Relaxed crystal structures

TiGe2O6 (P42/mnm), relaxed in HSE06:
{"group": "P4_2/mnm", "cell": {"a": 4.468, "c": 8.688}, "sites": [["Ti", "2a", 0, 0, 0], ["Ge", "4e", 0, 0, 0.3335], ["O", "4f", 0.3105, 0.3105, 0], ["O", "8j", 0.303, 0.303, 0.3295]]}

TiGe3O8 (Pmmm), relaxed in HSE06:
{"group": "Pmmm", "cell": {"a": 6.327, "b": 6.308, "c": 2.873}, "sites": [["Ti", "1a", 0, 0, 0], ["Ge", "1f", 0.5, 0.5, 0], ["Ge", "1d", 0.5, 0, 0.5], ["Ge", "1g", 0, 0.5, 0.5], ["O", "2i", 0.3104, 0, 0], ["O", "2k", 0.1936, 0.5, 0], ["O", "2n", 0, 0.1997, 0.5], ["O", "2p", 0.5, 0.3072, 0.5]]}

Hf3TiSi4O16 (P-4m2), relaxed in HSE06:
{"group": "P-4m2", "cell": {"a": 6.524, "c": 5.929}, "sites": [["Ti", "1a", 0, 0, 0], ["Hf", "1c", 0.5, 0.5, 0.5], ["Hf", "2g", 0, 0.5, 0.7497], ["Si", "1d", 0, 0, 0.5], ["Si", "1b", 0.5, 0.5, 0], ["Si", "2g", 0, 0.5, 0.2463], ["O", "4j", 0.3097, 0, 0.932], ["O", "4j", 0.1813, 0, 0.3132], ["O", "4k", 0.1842, 0.5, 0.429], ["O", "4k", 0.315, 0.5, 0.8195]]}

TiGe7O16 (Cmmm), relaxed in HSE06:
{"group": "Cmmm", "cell": {"a": 6.275, "b": 6.258, "c": 11.502}, "sites": [["Ti", "2a", 0, 0, 0], ["Ge", "4k", 0, 0, 0.2524], ["Ge", "2d", 0, 0, 0.5], ["Ge", "4l", 0, 0.5, 0.1268], ["Ge", "4l", 0, 0.5, 0.3757], ["O", "4g", 0.3104, 0, 0], ["O", "8o", 0.3059, 0, 0.2514], ["O", "4h", 0.3068, 0, 0.5], ["O", "8n", 0, 0.1965, 0.1292], ["O", "8n", 0, 0.1934, 0.3762]]}

TiGe7O16 (Fmmm), relaxed in HSE06:
{"group": "Fmmm", "cell": {"a": 12.542, "b": 12.521, "c": 5.752}, "sites": [["Ti", "4a", 0, 0, 0], ["Ge", "4b", 0, 0, 0.5], ["Ge", "8e", 0.25, 0.25, 0], ["Ge", "8d", 0.25, 0, 0.25], ["Ge", "8c", 0, 0.25, 0.25], ["O", "8g", 0.1562, 0, 0], ["O", "8g", 0.348, 0, 0], ["O", "16o", 0.0969, 0.2481, 0], ["O", "16m", 0, 0.0984, 0.2555], ["O", "16k", 0.25, 0.1533, 0.25]]}

TiGe7O16 (Cmmm), relaxed in HSE06:
{"group": "Cmmm", "cell": {"a": 12.555, "b": 12.54, "c": 2.868}, "sites": [["Ti", "2a", 0, 0, 0], ["Ge", "2b", 0.5, 0, 0], ["Ge", "4e", 0.25, 0.25, 0], ["Ge", "4h", 0.2525, 0, 0.5], ["Ge", "4j", 0, 0.2527, 0.5], ["O", "4g", 0.1572, 0, 0], ["O", "4g", 0.3488, 0, 0], ["O", "8p", 0.0968, 0.2522, 0], ["O", "4j", 0, 0.1007, 0.5], ["O", "4j", 0, 0.404, 0.5], ["O", "8q", 0.2496, 0.1534, 0.5]]}

TiGe7O16 (P-4), relaxed in HSE06:
{"group": "P-4", "cell": {"a": 5.195, "c": 15.393}, "sites": [["Ti", "1a", 0, 0, 0], ["Ge", "1b", 0, 0, 0.5], ["Ge", "2f", 0.5, 0.5, 0.2566], ["Ge", "2g", 0, 0.5, 0.1339], ["Ge", "2g", 0, 0.5, 0.6217], ["O", "4h", 0.1166, 0.2549, 0.0683], ["O", "4h", 0.1313, 0.25, 0.5608], ["O", "4h", 0.631, 0.7502, 0.3174], ["O", "4h", 0.6297, 0.7504, 0.8044]]}
